Relaxed surfaces of ZnGa2O4 (Fd-3m)

Miller indices refer to the conventional cell with roughly a = 8.3 Å. A slab's termination, or an adsorbate's site, needn't be the most stable one. Unless it was free, the lattice is the bulk crystal's, which may come from another functional.

A (310) slab (32 Ga, 64 O and 16 Zn atoms), relaxed in r2SCAN:
112
Lattice="8.3281 0 0 0 13.1679 0 0 0 24.5963" pbc="T T F"
O 2.373 5.639 6.942
O 5.909 5.353 7.027
Ga 4.212 5.743 7.293
O 0.271 0.759 7.379
O 3.926 7.632 7.639
O 3.833 0.787 7.778
Ga 1.995 7.294 7.821
Ga 1.944 0.856 7.858
Zn 1.419 4.306 7.925
O 0.111 7.431 7.864
Zn 3.765 9.636 8.106
O 6.066 2.72 8.337
O 6.284 9.408 8.291
O 1.923 9.168 8.422
Ga 4.238 2.591 8.523
O 2.246 2.685 8.453
Ga 8.212 9.219 8.49
Zn 7.353 1.298 8.711
Ga 6.295 4.569 8.685
O 4.18 4.561 8.87
O 8.178 11.053 8.869
O 8.24 4.692 9.034
O 4.32 11.189 9.043
Zn 5.366 7.891 9.089
Ga 6.324 11.126 9.119
Ga 4.135 13.121 9.526
O 6.132 13.012 9.599
O 2.149 0.121 9.663
O 6.335 6.407 9.708
Ga 8.276 6.595 9.664
O 1.962 6.707 9.68
Zn 0.992 11.81 10.236
O 4.034 1.869 10.288
O 0.061 8.492 10.309
O 0.1 2.029 10.398
Ga 2.079 1.989 10.409
Zn 3.123 5.25 10.385
Ga 2.026 8.569 10.395
O 4.042 8.652 10.435
Ga 8.268 3.921 10.929
O 6.331 4.06 10.872
Ga 4.14 10.538 11.041
O 6.127 10.65 10.995
O 1.948 3.843 11.066
O 2.155 10.411 11.064
O 4.25 12.44 11.43
O 8.207 5.833 11.496
Ga 6.198 5.856 11.592
Ga 6.223 12.541 11.584
Zn 5.202 2.682 11.653
Zn 7.266 9.223 11.749
O 8.201 12.568 11.721
O 4.23 6.003 11.781
Ga 8.306 1.317 12.249
O 6.329 1.192 12.316
O 1.946 1.459 12.286
O 6.11 7.758 12.31
Ga 4.142 7.901 12.347
O 2.165 8.026 12.281
O 0.066 3.215 12.815
Zn 3.102 13.162 12.847
Zn 1.037 6.536 12.943
O 4.037 9.818 12.876
Ga 2.034 3.361 13.004
Ga 2.059 9.845 13.012
O 4.043 3.385 13.1
O 0.086 9.946 13.167
O 6.112 5.374 13.53
O 6.319 11.974 13.532
O 1.963 11.736 13.601
Ga 8.304 11.848 13.555
O 2.167 5.158 13.724
Ga 4.104 5.296 13.667
Ga 6.19 0.649 14.202
O 8.206 0.565 14.162
Zn 7.287 3.967 14.211
O 4.264 7.189 14.198
Ga 6.243 7.229 14.187
O 4.225 0.725 14.287
O 8.198 7.349 14.309
Zn 5.156 10.575 14.361
O 6.126 2.511 14.916
Ga 4.112 2.623 14.932
O 2.171 2.811 14.888
O 6.313 9.097 14.933
O 1.968 9.374 14.998
Ga 8.299 9.264 15.07
Zn 1.202 1.326 15.507
Ga 2.16 11.259 15.477
O 4.076 4.525 15.563
O 0.156 11.196 15.553
O 0.016 4.656 15.726
O 4.014 11.333 15.727
Ga 2.131 4.649 15.911
Zn 3.189 7.92 15.886
O 6.41 6.532 16.144
Ga 0.074 6.626 16.074
Ga 4.048 13.166 16.107
O 6.087 0.049 16.174
O 1.902 6.497 16.259
O 2.12 12.978 16.305
Zn 7.929 12.749 16.49
O 4.275 1.787 16.733
Zn 5.584 4.911 16.671
Ga 6.108 8.361 16.738
Ga 6.159 1.923 16.775
O 7.997 8.43 16.818
O 8.09 1.585 16.957
O 4.435 8.459 17.217
Ga 0.048 3.474 17.304
O 1.745 3.865 17.57
O 6.537 3.578 17.654

A (100) slab (40 Ga, 80 O and 20 Zn atoms), relaxed in r2SCAN with the first 54 atoms held:
140
Lattice="8.3281 0 0 0 8.3281 0 0 0 34.7603" pbc="T T F"
O 6.15 2.178 14.161
O 4.26 4.068 14.161
O 1.986 6.342 14.161
O 0.096 8.232 14.161
Ga 2.082 0 14.257
Ga 4.164 2.082 14.257
Ga 6.246 4.164 14.257
Ga 0 6.246 14.257
O 4.068 0.096 14.353
O 2.178 1.986 14.353
O 8.232 4.26 14.353
O 6.342 6.15 14.353
Zn 7.287 1.041 15.298
Zn 3.123 5.205 15.298
O 2.178 0.096 16.243
O 4.068 1.986 16.243
O 6.342 4.26 16.243
O 8.232 6.15 16.243
Ga 4.164 0 16.339
Ga 2.082 2.082 16.339
Ga 0 4.164 16.339
Ga 6.246 6.246 16.339
O 0.096 2.178 16.436
O 1.986 4.068 16.436
O 4.26 6.342 16.436
O 6.15 8.232 16.436
Zn 5.205 3.123 17.38
Zn 1.041 7.287 17.38
O 1.986 2.178 18.325
O 0.096 4.068 18.325
O 6.15 6.342 18.325
O 4.26 8.232 18.325
Ga 6.246 0 18.421
Ga 0 2.082 18.421
Ga 2.082 4.164 18.421
Ga 4.164 6.246 18.421
O 8.232 0.096 18.518
O 6.342 1.986 18.518
O 4.068 4.26 18.518
O 2.178 6.15 18.518
Zn 3.123 1.041 19.462
Zn 7.287 5.205 19.462
O 6.342 0.096 20.407
O 8.232 1.986 20.407
O 2.178 4.26 20.407
O 4.068 6.15 20.407
Ga 0 0 20.503
Ga 6.246 2.082 20.503
Ga 4.164 4.164 20.503
Ga 2.082 6.246 20.503
O 4.26 2.178 20.6
O 6.15 4.068 20.6
O 0.096 6.342 20.6
O 1.986 8.232 20.6
Zn 7.287 1.041 7.592
O 2.172 0.187 7.894
O 4.074 1.895 7.894
O 0.178 2.26 7.949
O 6.433 4.254 7.894
O 8.141 6.156 7.894
O 6.068 8.15 7.949
Ga 2.201 2.09 8.121
O 1.922 4.004 8.112
Ga 0.008 4.283 8.12
Ga 6.238 6.127 8.12
O 4.324 6.406 8.112
Ga 4.045 8.32 8.121
Zn 5.185 3.144 8.894
Zn 1.061 7.266 8.894
Ga 2.105 4.187 10.043
Ga 4.141 6.223 10.043
O 8.214 0.114 10.131
O 6.36 1.968 10.131
O 1.967 2.172 10.061
O 0.091 4.048 10.062
O 6.155 6.362 10.062
O 4.279 8.238 10.061
Ga 0.022 2.103 10.165
O 4.082 4.246 10.164
O 2.164 6.164 10.164
Ga 6.224 8.307 10.165
Zn 3.123 1.041 11.166
Zn 7.287 5.205 11.165
O 6.351 0.105 12.105
O 8.224 1.977 12.105
O 2.184 4.266 12.061
O 4.062 6.144 12.061
Ga 6.24 2.088 12.175
Ga 4.162 4.166 12.158
Ga 2.084 6.244 12.158
Ga 0.006 8.322 12.175
O 4.269 2.181 12.274
O 6.147 4.06 12.273
O 0.099 6.351 12.273
O 1.977 8.229 12.274
Zn 1.057 3.14 13.215
Zn 5.189 7.27 13.215
Zn 1.057 3.106 21.545
Zn 5.189 7.304 21.545
O 6.147 2.186 22.487
O 4.269 4.065 22.487
O 1.977 6.345 22.487
O 0.099 8.224 22.487
Ga 2.084 0.002 22.602
Ga 4.162 2.08 22.602
Ga 6.24 4.158 22.585
Ga 0.006 6.252 22.585
O 4.062 0.102 22.7
O 2.184 1.98 22.7
O 8.224 4.269 22.655
O 6.351 6.141 22.655
Zn 7.287 1.041 23.595
Zn 3.123 5.205 23.594
O 2.164 0.082 24.596
O 4.082 2 24.596
Ga 0.022 4.143 24.595
O 6.36 4.278 24.63
O 8.214 6.132 24.63
Ga 6.224 6.267 24.595
Ga 4.141 0.023 24.718
Ga 2.105 2.059 24.718
O 0.091 2.198 24.699
O 1.967 4.074 24.699
O 4.279 6.336 24.699
O 6.155 8.212 24.699
Zn 5.185 3.102 25.867
Zn 1.061 7.308 25.867
Ga 6.238 0.119 26.64
Ga 0.008 1.963 26.64
O 1.922 2.242 26.648
Ga 2.201 4.156 26.64
Ga 4.045 6.254 26.64
O 4.324 8.168 26.648
O 0.178 3.986 26.811
O 6.068 6.424 26.811
O 8.141 0.09 26.867
O 6.433 1.992 26.867
O 4.074 4.351 26.866
O 2.172 6.059 26.866
Zn 7.287 5.205 27.168
